Relaxed point defects in Bi2Sc2In2S9 (P21/m)

Each is one defect in a periodic cell, named by the atoms that it adds and removes. Nearby atoms may have rearranged, and its site needn't be the most stable one. Unless it was free, the lattice is the bulk crystal's, which may come from another functional.

One S vacancy (Bi12In12S53Sc12, charge +2), loosely relaxed in r2SCAN+rVV10:
89
Lattice="11.0681 0 0.0457 0 11.579 0 -1.1693 0 16.2486" pbc="T T T"
S 9.97 2.893 0.927
S 9.957 6.752 0.922
S 9.971 10.615 0.927
Sc 8.138 0.961 1.294
S 2.915 2.909 1.344
Sc 8.129 4.826 1.306
Sc 8.13 8.674 1.306
S 2.914 10.613 1.347
S 6.483 2.891 1.368
S 6.473 6.75 1.415
S 2.917 6.763 1.366
S 6.484 10.607 1.37
Bi 1.113 0.974 1.706
Bi 1.117 4.832 1.707
Bi 1.112 8.693 1.71
In 5.174 2.929 3.397
In 5.148 6.759 3.449
In 5.167 10.587 3.394
S 9.047 0.96 3.614
S 9.009 4.804 3.634
S 9.016 8.69 3.632
S 3.796 0.971 4.114
S 3.84 4.816 4.265
S 3.836 8.699 4.267
S 0.722 2.887 5.032
S 0.713 6.753 5.006
S 0.724 10.622 5.028
Sc 9.197 2.874 5.213
Sc 9.179 6.748 5.202
Sc 9.198 10.624 5.21
S 6.611 2.847 5.59
S 6.631 6.755 5.581
S 6.612 10.657 5.583
In 5.005 0.966 6.335
In 5.169 4.827 6.577
In 5.173 8.686 6.576
Bi 1.014 4.846 6.834
Bi 1.017 8.666 6.829
Bi 0.979 0.965 6.861
S 9.394 0.963 7.063
S 9.438 4.823 7.069
S 9.44 8.686 7.067
S 3.631 2.814 7.487
S 3.577 6.757 7.464
S 3.633 10.705 7.485
S 6.3 4.766 8.875
S 6.304 8.751 8.871
S 0.481 2.912 9.235
S 0.445 6.755 9.233
S 0.484 10.595 9.235
Bi 8.924 2.933 9.44
Bi 8.867 6.752 9.431
Bi 8.929 10.572 9.438
In 4.778 6.761 9.731
In 4.502 3.101 9.836
In 4.498 10.411 9.833
S 3.32 0.965 10.697
S 3.241 4.957 10.877
S 3.238 8.56 10.88
Sc 0.691 0.967 11.072
Sc 0.681 4.848 11.103
Sc 0.68 8.668 11.102
S 9.171 0.965 11.246
S 9.163 4.816 11.261
S 9.162 8.693 11.259
S 6.074 2.867 11.929
S 6.066 10.641 11.928
S 6.182 6.749 12.005
S 0.852 2.89 12.656
S 0.742 6.76 12.707
S 0.854 10.627 12.657
In 4.796 0.968 12.871
In 4.935 4.84 12.954
In 4.935 8.661 12.953
Bi 8.843 2.869 14.576
Bi 8.83 6.742 14.565
Bi 8.845 10.616 14.577
S 3.434 0.967 14.871
S 7.007 0.954 14.892
S 3.434 4.831 14.87
S 7.004 4.798 14.903
S 3.434 8.682 14.869
S 7.007 8.689 14.901
Sc 1.786 2.905 14.967
Sc 1.783 6.755 14.983
Sc 1.786 10.606 14.969
S -0.056 0.962 15.347
S -0.061 4.827 15.354
S -0.061 8.676 15.356

One S vacancy (Bi12In12S53Sc12, charge -2), loosely relaxed in r2SCAN+rVV10:
89
Lattice="11.0681 0 0.0457 0 11.579 0 -1.1693 0 16.2486" pbc="T T T"
S 10.017 2.895 0.866
S 9.995 6.744 0.853
S 9.987 10.608 0.886
Sc 8.219 4.791 1.245
Sc 8.207 0.991 1.296
Sc 8.184 8.648 1.272
S 2.9 10.654 1.346
S 2.879 2.929 1.382
S 6.51 2.887 1.373
S 6.525 6.721 1.372
S 2.908 6.768 1.367
S 6.541 10.612 1.377
Bi 1.053 1.024 1.674
Bi 1.027 4.86 1.655
Bi 1.12 8.713 1.683
In 5.212 6.74 3.415
In 5.249 10.601 3.429
In 5.256 2.895 3.45
S 9.045 0.95 3.62
S 9.043 4.787 3.59
S 9.09 8.649 3.577
S 3.892 0.957 4.173
S 3.883 4.809 4.204
S 3.878 8.681 4.175
S 0.706 2.869 5.046
S 0.752 6.691 5.034
S 0.75 10.602 5.037
Sc 9.217 6.713 5.23
Sc 9.217 10.566 5.219
Sc 9.192 2.907 5.263
S 6.638 6.735 5.539
S 6.635 2.876 5.59
S 6.65 10.583 5.563
In 5.114 0.936 6.534
In 5.146 8.653 6.543
In 5.133 4.823 6.57
Bi 0.967 0.92 6.9
Bi 0.913 4.791 6.879
Bi 0.981 8.649 6.87
S 9.408 0.898 7.026
S 9.378 4.832 7.032
S 9.425 8.623 7.006
S 3.532 2.872 7.411
S 3.5 6.755 7.37
S 3.527 10.58 7.366
S 6.272 0.913 8.808
S 6.285 8.645 8.838
S 6.292 4.847 8.853
S 0.471 10.663 9.243
S 0.381 6.765 9.29
Bi 8.892 10.979 9.444
S 0.144 2.855 9.475
In 4.734 10.597 9.644
In 4.767 2.913 9.654
In 4.684 6.749 9.652
Bi 8.801 6.817 9.682
S 3.262 0.974 10.684
Bi 8.83 2.292 10.704
S 3.208 4.816 10.677
S 3.23 8.743 10.693
Sc 0.794 1.002 11.09
Sc 0.639 4.866 11.143
Sc 0.649 8.738 11.071
S 9.17 8.833 11.339
S 9.212 5.131 11.679
S 5.991 2.9 12.021
S 6.002 6.764 12.026
S 6.058 10.634 12.024
S 1.024 2.929 12.707
S 1.077 6.845 12.655
S 0.774 10.671 12.693
In 4.698 0.95 12.822
In 4.643 4.854 12.794
In 4.703 8.706 12.802
Bi 8.889 2.82 14.29
Bi 8.826 6.667 14.405
Bi 8.788 10.554 14.52
S 7.063 4.765 14.832
S 3.447 0.964 14.892
S 7.051 0.976 14.869
S 3.477 4.846 14.918
S 7.008 8.645 14.882
S 3.456 8.735 14.883
Sc 1.802 2.918 15.029
Sc 1.805 6.781 14.996
Sc 1.763 10.624 14.99
S -0.047 0.976 15.324
S -0.021 4.862 15.306
S -0.036 8.69 15.334

One S vacancy (Bi12In12S53Sc12, charge +1, atomic moments summing to 0.5 μB), loosely relaxed in r2SCAN+rVV10:
89
Lattice="11.0681 0 0.0457 0 11.579 0 -1.1693 0 16.2486" pbc="T T T"
S 9.972 2.895 0.929
S 9.963 6.754 0.924
S 9.972 10.616 0.93
Sc 8.134 0.963 1.307
Sc 8.134 4.822 1.317
Sc 8.133 8.684 1.316
S 2.923 2.9 1.353
S 6.482 2.889 1.405
S 2.924 6.761 1.359
S 6.485 6.751 1.405
S 2.923 10.627 1.357
S 6.481 10.613 1.406
Bi 1.124 0.975 1.716
Bi 1.126 4.832 1.72
Bi 1.125 8.694 1.721
In 5.162 6.751 3.442
In 5.189 2.897 3.459
In 5.173 10.613 3.452
S 9.048 0.959 3.619
S 9.044 4.821 3.623
S 9.048 8.676 3.624
S 3.838 4.819 4.241
S 3.832 8.684 4.234
S 3.88 0.969 4.312
S 0.721 2.897 5.022
S 0.734 6.751 5.001
S 0.717 10.609 5.018
Sc 9.191 2.892 5.217
Sc 9.209 6.751 5.224
Sc 9.185 10.609 5.218
S 6.646 2.898 5.586
S 6.644 6.748 5.565
S 6.641 10.595 5.575
In 5.167 8.666 6.548
In 5.17 4.83 6.555
In 5.182 0.953 6.662
Bi 1.012 0.962 6.824
Bi 1.061 4.835 6.839
Bi 1.059 8.676 6.834
S 9.415 0.966 7.057
S 9.444 4.829 7.07
S 9.44 8.681 7.073
S 3.53 2.919 7.446
S 3.569 6.751 7.446
S 3.513 10.571 7.436
S 6.294 4.778 8.864
S 6.286 8.737 8.859
S 0.458 2.917 9.233
S 0.452 6.755 9.245
S 0.456 10.595 9.233
Bi 8.896 2.925 9.417
Bi 8.876 6.754 9.405
Bi 8.892 10.585 9.413
In 4.757 6.759 9.723
In 4.504 3.081 9.761
In 4.507 10.447 9.75
S 3.299 0.971 10.658
S 3.235 8.593 10.848
S 3.237 4.932 10.858
Sc 0.679 0.968 11.053
Sc 0.673 4.843 11.099
Sc 0.672 8.675 11.095
S 9.161 0.966 11.238
S 9.158 4.816 11.244
S 9.154 8.698 11.242
S 6.048 2.867 11.919
S 6.054 10.639 11.914
S 6.15 6.757 12.015
S 0.86 2.884 12.656
S 0.755 6.762 12.705
S 0.858 10.635 12.655
In 4.768 0.96 12.829
In 4.896 4.834 12.93
In 4.885 8.681 12.916
Bi 8.833 2.867 14.579
Bi 8.814 6.746 14.572
Bi 8.831 10.619 14.579
S 3.436 0.968 14.852
S 6.998 0.956 14.896
S 3.428 4.831 14.871
S 7 4.796 14.906
S 3.43 8.686 14.867
S 7 8.695 14.906
Sc 1.782 2.902 14.969
Sc 1.777 6.758 14.98
Sc 1.782 10.612 14.969
S -0.055 0.964 15.354
S -0.058 4.822 15.361
S -0.058 8.685 15.361

One S vacancy (Bi12In12S53Sc12, charge -1, atomic moments summing to 0.7 μB), relaxed in r2SCAN+rVV10:
89
Lattice="11.0681 0 0.0457 0 11.579 0 -1.1693 0 16.2486" pbc="T T T"
S 9.98 2.897 0.943
S 9.978 6.75 0.91
S 9.975 10.608 0.95
Sc 8.155 0.962 1.344
S 2.917 2.914 1.333
Sc 8.147 4.823 1.324
Sc 8.145 8.669 1.322
S 2.919 10.617 1.316
S 6.487 2.887 1.395
S 6.48 6.745 1.401
S 2.915 6.767 1.35
S 6.491 10.608 1.398
Bi 1.154 0.975 1.734
Bi 1.109 4.847 1.705
Bi 1.113 8.698 1.708
In 5.215 2.9 3.461
In 5.192 6.749 3.46
In 5.223 10.611 3.466
S 9.024 4.779 3.621
S 9.047 8.664 3.609
S 9.004 0.954 3.655
S 3.867 0.964 4.201
S 3.85 4.816 4.218
S 3.859 8.69 4.212
S 0.748 6.717 4.95
S 0.711 2.867 5.002
S 0.737 10.6 4.969
Sc 9.227 6.72 5.228
Sc 9.218 10.579 5.241
Sc 9.196 2.891 5.285
S 6.631 2.886 5.595
S 6.642 6.748 5.569
S 6.65 10.599 5.586
In 5.161 0.954 6.583
In 5.145 4.832 6.584
In 5.156 8.67 6.582
Bi 1.033 0.928 6.832
Bi 0.987 4.804 6.82
Bi 1.02 8.647 6.792
S 9.438 4.842 7.032
S 9.468 8.624 7.003
S 9.46 0.917 7.063
S 3.558 2.882 7.421
S 3.52 6.758 7.395
S 3.564 10.62 7.407
S 6.329 0.954 8.883
S 6.299 4.861 8.868
S 6.305 8.655 8.866
S 0.441 6.755 9.245
S 0.515 10.618 9.197
S 0.431 2.893 9.251
Bi 8.846 6.768 9.531
Bi 8.962 10.831 9.509
In 4.766 2.916 9.691
In 4.705 6.76 9.683
In 4.762 10.609 9.689
Bi 8.957 2.594 9.967
S 3.271 0.98 10.725
S 3.248 4.815 10.732
S 3.245 8.727 10.725
Sc 0.762 0.986 10.984
Sc 0.66 8.71 11.048
Sc 0.674 4.854 11.084
S 9.179 8.735 11.304
S 9.207 4.951 11.441
S 6.082 2.888 12.052
S 6.044 6.768 12.065
S 6.086 10.626 12.051
S 0.684 10.69 12.647
S 0.779 2.869 12.656
S 0.951 6.8 12.652
In 4.755 0.962 12.843
In 4.732 4.828 12.823
In 4.72 8.704 12.82
Bi 8.773 6.735 14.525
Bi 8.788 2.891 14.583
Bi 8.778 10.588 14.594
S 3.388 0.964 14.847
S 6.979 0.961 14.948
Sc 1.734 2.895 14.943
S 3.409 4.813 14.861
S 6.983 4.812 14.931
S 3.397 8.723 14.858
S 6.982 8.669 14.937
Sc 1.71 10.627 14.925
Sc 1.77 6.762 14.969
S -0.077 4.831 15.338
S -0.082 8.678 15.343
S -0.086 0.97 15.375

One Sc vacancy (Bi12In12S54Sc11, charge -3), relaxed in r2SCAN+rVV10:
89
Lattice="11.0681 0 0.0457 0 11.579 0 -1.1693 0 16.2486" pbc="T T T"
S 9.969 2.995 0.903
S 9.886 6.76 0.916
S 9.971 10.524 0.905
S 2.742 2.858 1.364
S 6.394 2.947 1.403
Sc 8.019 4.733 1.371
S 2.882 6.76 1.351
Sc 8.02 8.774 1.373
S 6.398 10.562 1.4
S 2.742 10.668 1.366
S 6.486 6.755 1.49
Bi 0.752 0.975 1.643
Bi 0.95 4.794 1.618
Bi 0.949 8.729 1.618
In 4.929 6.753 3.344
In 5.187 2.907 3.421
In 5.178 10.608 3.412
S 9.228 0.959 3.616
S 9.12 4.813 3.639
S 9.119 8.683 3.641
S 3.877 0.97 4.268
S 3.798 4.786 4.309
S 3.802 8.724 4.312
S 0.775 2.893 5.066
S 0.739 6.753 5.054
S 0.775 10.608 5.065
Sc 9.245 2.81 5.172
Sc 9.196 6.748 5.221
Sc 9.243 10.689 5.174
S 6.632 6.753 5.49
S 6.687 2.892 5.569
S 6.686 10.604 5.561
In 5.222 0.958 6.538
In 5.223 4.833 6.548
In 5.223 8.673 6.552
Bi 1.088 0.96 6.867
Bi 1.073 4.827 6.865
Bi 1.071 8.678 6.866
S 9.486 0.965 7.105
S 9.477 4.822 7.085
S 9.476 8.687 7.084
S 3.609 6.753 7.446
S 3.612 10.621 7.446
S 3.62 2.887 7.451
S 6.377 0.965 8.855
S 6.357 4.828 8.861
S 6.365 8.68 8.86
S 0.506 2.894 9.234
S 0.498 6.754 9.229
S 0.505 10.613 9.235
Bi 8.908 2.896 9.419
Bi 8.902 6.755 9.374
Bi 8.907 10.616 9.417
In 4.751 2.868 9.737
In 4.76 6.762 9.726
In 4.75 10.642 9.729
S 3.294 4.823 10.726
S 3.293 8.702 10.731
S 3.345 0.963 10.83
Sc 0.774 0.967 11.087
Sc 0.727 4.83 11.073
Sc 0.726 8.686 11.074
S 9.227 0.966 11.249
S 9.207 4.84 11.238
S 9.207 8.672 11.237
S 6.13 2.93 12.018
S 6.117 10.577 12.019
S 6.072 6.748 12.051
S 0.943 6.759 12.638
S 0.878 2.91 12.652
S 0.876 10.608 12.653
In 4.763 4.812 12.869
In 4.764 8.686 12.872
In 4.995 0.969 13.024
Bi 8.678 2.865 14.573
Bi 8.712 6.749 14.592
Bi 8.679 10.636 14.575
S 3.349 0.968 14.843
S 3.396 4.802 14.866
S 6.899 4.824 14.949
S 3.396 8.715 14.87
S 6.898 8.676 14.949
S 6.922 0.96 14.971
Sc 1.707 2.894 15.025
Sc 1.773 6.758 15.012
Sc 1.706 10.623 15.028
S -0.165 0.967 15.275
S -0.076 4.882 15.275
S -0.074 8.628 15.275

One Sc vacancy (Bi12In12S54Sc11, charge -2, atomic moments summing to 0.6 μB), loosely relaxed in r2SCAN+rVV10:
89
Lattice="11.0681 0 0.0457 0 11.579 0 -1.1693 0 16.2486" pbc="T T T"
S 9.963 2.996 0.906
S 9.904 6.758 0.91
S 9.962 10.533 0.92
S 2.772 2.85 1.362
S 6.413 2.936 1.402
Sc 8.085 4.786 1.353
S 2.886 6.767 1.359
Sc 8.071 8.729 1.363
S 6.426 10.563 1.405
S 2.756 10.673 1.36
S 6.466 6.748 1.467
Bi 0.773 0.972 1.638
Bi 0.982 4.8 1.621
Bi 0.966 8.739 1.626
In 5.169 2.905 3.442
In 4.932 6.757 3.352
In 5.174 10.6 3.425
S 9.184 0.96 3.606
S 9.099 4.816 3.638
S 9.103 8.681 3.641
S 3.876 0.961 4.26
S 3.796 4.79 4.306
S 3.795 8.723 4.303
S 0.758 2.887 5.048
S 0.73 6.753 5.038
S 0.758 10.617 5.05
Sc 9.235 2.827 5.191
Sc 9.189 6.751 5.234
Sc 9.231 10.673 5.192
S 6.62 6.749 5.486
S 6.68 2.889 5.555
S 6.677 10.611 5.551
In 5.212 0.961 6.551
In 5.215 4.831 6.563
In 5.213 8.672 6.559
Bi 1.081 0.964 6.863
Bi 1.067 4.833 6.851
Bi 1.067 8.676 6.854
S 9.479 0.965 7.101
S 9.474 4.818 7.078
S 9.473 8.691 7.078
S 3.611 2.885 7.441
S 3.602 6.754 7.439
S 3.612 10.621 7.446
S 6.379 0.962 8.859
S 6.366 4.832 8.863
S 6.367 8.679 8.86
S 0.505 2.895 9.227
S 0.498 6.753 9.216
S 0.506 10.611 9.225
Bi 8.908 2.889 9.434
Bi 8.903 6.752 9.399
Bi 8.908 10.617 9.434
In 4.757 2.874 9.73
In 4.764 6.759 9.725
In 4.757 10.636 9.736
S 3.298 4.82 10.726
S 3.296 8.695 10.732
S 3.351 0.969 10.824
Sc 0.781 0.968 11.075
Sc 0.733 4.832 11.065
Sc 0.732 8.683 11.066
S 9.211 8.671 11.248
S 9.234 0.966 11.26
S 9.212 4.837 11.251
S 6.122 2.926 12.031
S 6.125 10.576 12.03
S 6.067 6.753 12.064
S 0.882 2.909 12.644
S 0.95 6.759 12.64
S 0.873 10.608 12.648
In 4.751 4.814 12.868
In 4.755 8.693 12.873
In 4.973 0.96 13.014
Bi 8.658 2.861 14.567
Bi 8.719 6.75 14.569
Bi 8.668 10.638 14.582
S 3.351 0.969 14.859
S 3.402 4.797 14.885
S 3.402 8.724 14.888
S 6.909 0.959 14.983
Sc 1.704 2.893 15.005
S 6.9 4.834 14.951
Sc 1.774 6.761 15.007
S 6.904 8.667 14.956
Sc 1.702 10.626 15.009
S -0.171 0.97 15.277
S -0.074 4.878 15.28
S -0.076 8.63 15.284

One Bi vacancy (Bi11In12S54Sc12, charge -3), loosely relaxed in r2SCAN+rVV10:
89
Lattice="11.0681 0 0.0457 0 11.579 0 -1.1693 0 16.2486" pbc="T T T"
S 10.011 2.941 0.998
S 9.982 6.753 0.968
S 10.016 10.574 1.003
Sc 8.291 0.964 1.34
S 3.013 2.859 1.344
Sc 8.195 4.816 1.289
Sc 8.201 8.693 1.292
S 3.019 10.664 1.343
S 2.948 6.759 1.361
S 6.52 6.754 1.425
S 6.588 2.86 1.456
S 6.59 10.643 1.455
Bi 1.264 4.651 1.763
Bi 1.276 8.872 1.768
In 4.916 2.886 3.235
In 4.921 10.627 3.238
In 5.035 6.755 3.342
S 9.032 0.959 3.712
S 9.065 4.828 3.657
S 9.06 8.668 3.661
S 3.776 0.967 4.311
S 3.763 4.836 4.256
S 3.761 8.676 4.25
S 0.682 2.903 5.067
S 0.693 6.752 5.068
S 0.685 10.599 5.065
Sc 9.137 2.901 5.239
Sc 9.162 6.747 5.229
Sc 9.14 10.598 5.241
S 6.577 2.917 5.466
S 6.585 6.747 5.498
S 6.577 10.582 5.464
In 5.197 0.961 6.489
In 5.165 4.808 6.527
In 5.163 8.692 6.525
Bi 1.022 0.961 6.846
Bi 1.015 4.812 6.874
Bi 1.01 8.689 6.876
S 9.418 0.964 7.105
S 9.408 4.832 7.107
S 9.405 8.676 7.107
S 3.545 2.901 7.414
S 3.559 6.755 7.412
S 3.548 10.605 7.415
S 6.314 0.964 8.813
S 6.322 4.825 8.835
S 6.317 8.684 8.836
S 0.441 2.892 9.235
S 0.438 6.754 9.242
S 0.438 10.616 9.235
Bi 8.853 2.897 9.434
Bi 8.847 6.755 9.438
Bi 8.851 10.616 9.433
In 4.711 2.898 9.684
In 4.715 6.753 9.691
In 4.711 10.616 9.687
S 3.235 0.972 10.694
S 3.259 4.831 10.715
S 3.258 8.68 10.708
Sc 0.68 0.969 11.101
Sc 0.696 4.832 11.083
Sc 0.694 8.684 11.083
S 9.159 0.966 11.267
S 9.165 4.824 11.264
S 9.165 8.688 11.262
S 6.037 2.878 12.006
S 6.074 6.757 12.002
S 6.039 10.62 12.006
S 0.902 2.921 12.642
S 0.914 10.597 12.637
S 0.846 6.759 12.679
In 4.7 0.959 12.816
In 4.76 8.676 12.845
In 4.773 4.83 12.85
Bi 8.755 6.747 14.641
Bi 8.956 2.835 14.681
Bi 8.95 10.658 14.684
S 3.416 4.803 14.844
S 3.416 8.715 14.845
S 3.463 0.97 14.885
S 7.076 0.959 14.942
S 7.001 4.803 14.913
S 7.002 8.692 14.917
Sc 1.802 6.76 15.002
Sc 1.712 10.689 15.049
Sc 1.714 2.829 15.052
S -0.086 0.965 15.329
S -0.015 4.821 15.402
S -0.014 8.689 15.405

One Bi vacancy (Bi11In12S54Sc12, charge -2, atomic moments summing to 0.7 μB), relaxed in r2SCAN+rVV10:
89
Lattice="11.0681 0 0.0457 0 11.579 0 -1.1693 0 16.2486" pbc="T T T"
S 10.031 2.911 0.984
S 10.002 6.756 0.976
S 10.035 10.604 0.978
S 2.982 2.824 1.333
Sc 8.21 4.814 1.313
Sc 8.212 8.693 1.312
S 2.973 10.72 1.326
Sc 8.274 0.966 1.356
S 6.581 2.87 1.442
S 2.956 6.767 1.35
S 6.542 6.751 1.417
S 6.579 10.633 1.436
Bi 1.273 4.669 1.762
Bi 1.274 8.872 1.76
In 4.944 2.882 3.256
In 5.054 6.758 3.336
In 4.963 10.633 3.263
S 9.015 0.958 3.717
S 9.066 4.823 3.665
S 9.069 8.676 3.664
S 3.759 4.838 4.22
S 3.759 8.682 4.212
S 3.777 0.964 4.292
S 0.676 2.902 5.067
S 0.686 6.752 5.072
S 0.681 10.599 5.066
Sc 9.157 6.75 5.241
Sc 9.135 2.898 5.255
Sc 9.14 10.601 5.256
S 6.573 2.917 5.464
S 6.58 6.751 5.494
S 6.576 10.584 5.466
In 5.181 0.962 6.485
In 5.153 4.811 6.516
In 5.15 8.691 6.515
Bi 1.02 0.961 6.845
Bi 1.003 4.812 6.876
Bi 1.003 8.688 6.878
S 9.414 0.964 7.116
S 9.398 4.835 7.118
S 9.397 8.67 7.118
S 3.543 2.903 7.41
S 3.55 6.756 7.401
S 3.544 10.603 7.41
S 6.309 0.964 8.808
S 6.308 4.823 8.83
S 6.308 8.68 8.83
S 0.431 2.898 9.258
S 0.429 6.75 9.277
S 0.43 10.608 9.255
Bi 8.841 2.895 9.451
Bi 8.841 6.754 9.465
Bi 8.84 10.616 9.451
In 4.712 2.897 9.679
In 4.708 6.753 9.682
In 4.714 10.611 9.678
S 3.232 0.966 10.675
S 3.234 4.825 10.706
S 3.237 8.682 10.7
Sc 0.682 0.962 11.08
Sc 0.678 4.821 11.104
Sc 0.681 8.686 11.102
S 9.164 0.965 11.285
S 9.158 4.814 11.295
S 9.161 8.695 11.293
S 6.041 2.883 12.01
S 6.063 6.75 11.997
S 6.039 10.618 12.012
S 0.939 2.877 12.682
S 0.85 6.756 12.69
S 0.946 10.63 12.671
In 4.691 0.962 12.792
In 4.745 4.826 12.813
In 4.741 8.674 12.81
Bi 8.845 2.894 14.661
Bi 8.814 6.748 14.651
Bi 8.845 10.602 14.656
S 3.486 0.969 14.884
S 7.042 0.959 14.949
S 3.465 4.846 14.86
S 7.003 4.826 14.92
S 3.465 8.673 14.858
S 7.004 8.668 14.921
Sc 1.797 6.76 15.005
Sc 1.815 2.897 15.066
Sc 1.811 10.622 15.056
S -0.022 0.961 15.221
S -0.006 4.811 15.391
S -0.008 8.699 15.389

One In vacancy (Bi12In11S54Sc12, charge -3), relaxed in r2SCAN+rVV10:
89
Lattice="11.0681 0 0.0457 0 11.579 0 -1.1693 0 16.2486" pbc="T T T"
S 10.052 6.754 0.923
S 10.076 2.912 0.952
S 10.076 10.599 0.951
Sc 8.242 0.963 1.288
S 3.016 2.908 1.281
Sc 8.232 4.822 1.302
S 3.041 6.763 1.269
Sc 8.232 8.683 1.302
S 3.015 10.618 1.28
S 6.563 2.89 1.36
S 6.564 6.751 1.366
S 6.563 10.613 1.361
Bi 1.247 0.975 1.696
Bi 1.231 4.843 1.653
Bi 1.23 8.684 1.655
In 5.203 2.9 3.378
In 5.195 6.763 3.38
In 5.199 10.617 3.377
S 9.043 0.962 3.635
S 9.026 4.804 3.634
S 9.028 8.7 3.634
S 3.838 0.97 4.144
S 3.854 4.829 4.158
S 3.845 8.691 4.155
S 0.682 2.869 5.145
S 0.719 6.754 5.096
S 0.682 10.642 5.145
Sc 9.209 6.755 5.241
Sc 9.18 2.868 5.291
Sc 9.181 10.642 5.292
S 6.591 2.891 5.529
S 6.607 6.749 5.524
S 6.593 10.621 5.53
In 5.067 0.967 6.522
In 5.12 4.827 6.549
In 5.121 8.684 6.539
Bi 0.89 4.802 6.961
Bi 0.888 8.71 6.961
Bi 0.806 0.965 7.098
S 9.273 0.967 7.083
S 9.328 4.864 7.078
S 9.327 8.647 7.078
S 3.526 2.927 7.378
S 3.536 6.761 7.402
S 3.53 10.587 7.382
S 6.242 0.965 8.809
S 6.288 4.848 8.842
S 6.283 8.665 8.837
S 0.199 2.921 9.277
S 0.39 6.756 9.254
S 0.2 10.591 9.277
Bi 8.785 6.758 9.478
In 4.536 2.836 9.749
In 4.661 6.758 9.71
In 4.533 10.689 9.757
Bi 8.237 2.94 10.068
Bi 8.233 10.574 10.069
S 3.106 0.976 10.618
S 3.258 4.836 10.777
S 3.26 8.684 10.777
Sc 0.669 0.971 10.992
Sc 0.684 4.765 11.044
Sc 0.688 8.755 11.046
S 9.171 4.963 11.468
S 9.173 8.553 11.466
S 9.162 0.969 11.639
S 6.134 2.771 11.838
S 6.139 10.74 11.845
S 6.126 6.753 11.949
S 0.855 6.761 12.628
S 0.799 2.896 12.66
S 0.792 10.628 12.662
In 5.008 4.728 12.815
In 5.01 8.779 12.814
Bi 8.963 6.746 14.533
Bi 8.904 2.835 14.567
Bi 8.907 10.656 14.565
S 3.492 0.973 14.654
S 3.526 4.828 14.758
S 3.527 8.697 14.757
S 7.081 0.956 14.924
Sc 1.964 2.793 14.869
S 7.101 4.809 14.887
Sc 1.882 6.762 14.863
S 7.103 8.683 14.886
Sc 1.966 10.731 14.867
S 0.006 0.965 15.348
S 0.039 4.833 15.318
S 0.036 8.674 15.319

One In vacancy (Bi12In11S54Sc12, charge -2, atomic moments summing to 0.7 μB), loosely relaxed in r2SCAN+rVV10:
89
Lattice="11.0681 0 0.0457 0 11.579 0 -1.1693 0 16.2486" pbc="T T T"
S 10.081 2.916 0.95
S 10.057 6.754 0.911
S 10.083 10.596 0.95
Sc 8.257 0.961 1.286
S 3.024 2.902 1.281
Sc 8.238 4.821 1.302
S 3.046 6.763 1.265
Sc 8.237 8.683 1.303
S 3.023 10.622 1.279
S 6.571 2.883 1.355
S 6.573 6.751 1.364
S 6.572 10.619 1.354
Bi 1.235 4.84 1.647
Bi 1.232 8.685 1.65
Bi 1.245 0.974 1.703
In 5.21 2.896 3.376
In 5.205 6.763 3.38
In 5.202 10.615 3.369
S 9.034 0.961 3.639
S 9.017 4.805 3.641
S 9.014 8.696 3.642
S 3.839 0.967 4.134
S 3.861 4.83 4.153
S 3.849 8.689 4.154
S 0.666 2.881 5.14
S 0.705 6.756 5.096
S 0.665 10.629 5.142
Sc 9.193 6.754 5.247
Sc 9.162 2.869 5.29
Sc 9.161 10.64 5.291
S 6.585 2.891 5.541
S 6.6 6.75 5.539
S 6.582 10.616 5.537
In 5.067 0.965 6.508
In 5.115 4.826 6.542
In 5.115 8.683 6.538
Bi 0.894 4.812 6.956
Bi 0.897 8.7 6.956
Bi 0.805 0.97 7.057
S 9.275 0.966 7.078
S 9.333 4.863 7.085
S 9.338 8.65 7.088
S 3.521 2.915 7.392
S 3.539 6.757 7.411
S 3.527 10.597 7.391
S 6.231 0.963 8.809
S 6.287 4.841 8.842
S 6.294 8.669 8.839
S 0.195 2.91 9.283
S 0.387 6.757 9.259
S 0.205 10.606 9.285
Bi 8.783 6.755 9.485
In 4.551 2.859 9.736
In 4.664 6.765 9.711
In 4.552 10.677 9.742
Bi 8.212 2.929 10.083
Bi 8.208 10.577 10.085
S 3.102 0.979 10.64
S 3.261 4.839 10.784
S 3.269 8.698 10.789
Sc 0.63 0.97 10.996
Sc 0.687 4.773 11.039
Sc 0.695 8.75 11.048
S 9.167 4.947 11.484
S 9.171 8.562 11.478
S 9.149 0.969 11.677
S 6.119 2.753 11.846
S 6.142 6.753 11.931
S 6.128 10.76 11.854
S 0.852 6.762 12.624
S 0.817 2.893 12.652
S 0.799 10.635 12.66
In 5.024 4.735 12.825
In 5.033 8.774 12.829
Bi 8.961 6.747 14.519
S 3.486 0.973 14.566
Bi 8.905 2.833 14.575
Bi 8.913 10.659 14.573
S 3.521 4.829 14.751
S 3.526 8.695 14.753
S 7.081 0.956 14.92
Sc 1.956 2.807 14.882
S 7.101 4.808 14.88
Sc 1.886 6.762 14.869
S 7.106 8.687 14.879
Sc 1.959 10.714 14.877
S 0.019 0.966 15.348
S 0.047 4.832 15.309
S 0.045 8.675 15.313
